Relaxed crystal structures

LaCo4B4 (P42/n), relaxed in PBE:
{"group": "P4_2/n", "origin": 2, "cell": {"a": 7.121, "c": 3.794}, "sites": [["La", "2b", 0.25, 0.25, 0.75], ["Co", "8g", 0.6081, 0.1344, 0.1442], ["B", "8g", 0.5883, 0.047, 0.646]]}

LaCo2B2 (I4/mmm), relaxed in PBE:
{"group": "I4/mmm", "cell": {"a": 3.597, "c": 10.277}, "sites": [["La", "2a", 0, 0, 0], ["Co", "4d", 0, 0.5, 0.25], ["B", "4e", 0, 0, 0.3327]]}

LaNi2B2 (I4/mmm), relaxed in PBE:
{"group": "I4/mmm", "cell": {"a": 3.605, "c": 10.434}, "sites": [["La", "2a", 0, 0, 0], ["Ni", "4d", 0, 0.5, 0.25], ["B", "4e", 0, 0, 0.3381]]}

LaNi4B4 (P42/n), relaxed in PBE:
{"group": "P4_2/n", "origin": 2, "cell": {"a": 7.343, "c": 3.702}, "sites": [["La", "2b", 0.25, 0.25, 0.75], ["Ni", "8g", 0.6038, 0.1513, 0.159], ["B", "8g", 0.5801, 0.0408, 0.6571]]}

LaCo2Ni2B4 (P-4), relaxed in PBE:
{"group": "P-4", "cell": {"a": 7.218, "c": 3.768}, "sites": [["La", "1b", 0, 0, 0.5], ["La", "1c", 0.5, 0.5, 0], ["Co", "4h", 0.356, 0.8907, 0.8955], ["Ni", "4h", 0.148, 0.6087, 0.5997], ["B", "4h", 0.3325, 0.7991, 0.3952], ["B", "4h", 0.1604, 0.7111, 0.097]]}

LaCo2Ni2B4 (P42), relaxed in PBE:
{"group": "P4_2", "cell": {"a": 7.228, "c": 3.763}, "sites": [["La", "2c", 0, 0.5, 0.25], ["Co", "4d", 0.8584, 0.8911, 0.1403], ["Ni", "4d", 0.6501, 0.6066, 0.8399], ["B", "4d", 0.8383, 0.7993, 0.6391], ["B", "4d", 0.6673, 0.7137, 0.3383]]}

LaCo3NiB4 (P2), relaxed in PBE:
{"group": "P2", "cell": {"a": 7.176, "b": 3.788, "c": 7.152, "beta": 89.74}, "sites": [["La", "1a", 0, 0.5, 0], ["La", "1d", 0.5, -0.0058, 0.5], ["Co", "2e", 0.8858, 0.8843, 0.3575], ["Co", "2e", 0.6448, 0.0963, 0.8864], ["Ni", "2e", 0.6119, 0.5918, 0.1485], ["Co", "2e", 0.8579, 0.3848, 0.6142], ["B", "2e", 0.8025, 0.383, 0.3389], ["B", "2e", 0.6673, 0.5933, 0.7943], ["B", "2e", 0.7111, 0.0896, 0.1598], ["B", "2e", 0.8386, 0.8878, 0.7025]]}

LaCo4Si2B2 (P-4), relaxed in PBE:
{"group": "P-4", "cell": {"a": 7.55, "c": 4.077}, "sites": [["La", "1b", 0, 0, 0.5], ["La", "1c", 0.5, 0.5, 0], ["Co", "4h", 0.3305, 0.8979, 0.921], ["Co", "4h", 0.1271, 0.6333, 0.6139], ["Si", "4h", 0.3544, 0.7946, 0.4242], ["B", "4h", 0.1498, 0.7217, 0.0867]]}

LaCo4Si4 (I4/m), relaxed in PBE:
{"group": "I4/m", "cell": {"a": 7.925, "c": 4.125}, "sites": [["La", "2a", 0, 0, 0], ["Co", "8h", 0.122, 0.3963, 0], ["Si", "8h", 0.2131, 0.6615, 0]]}
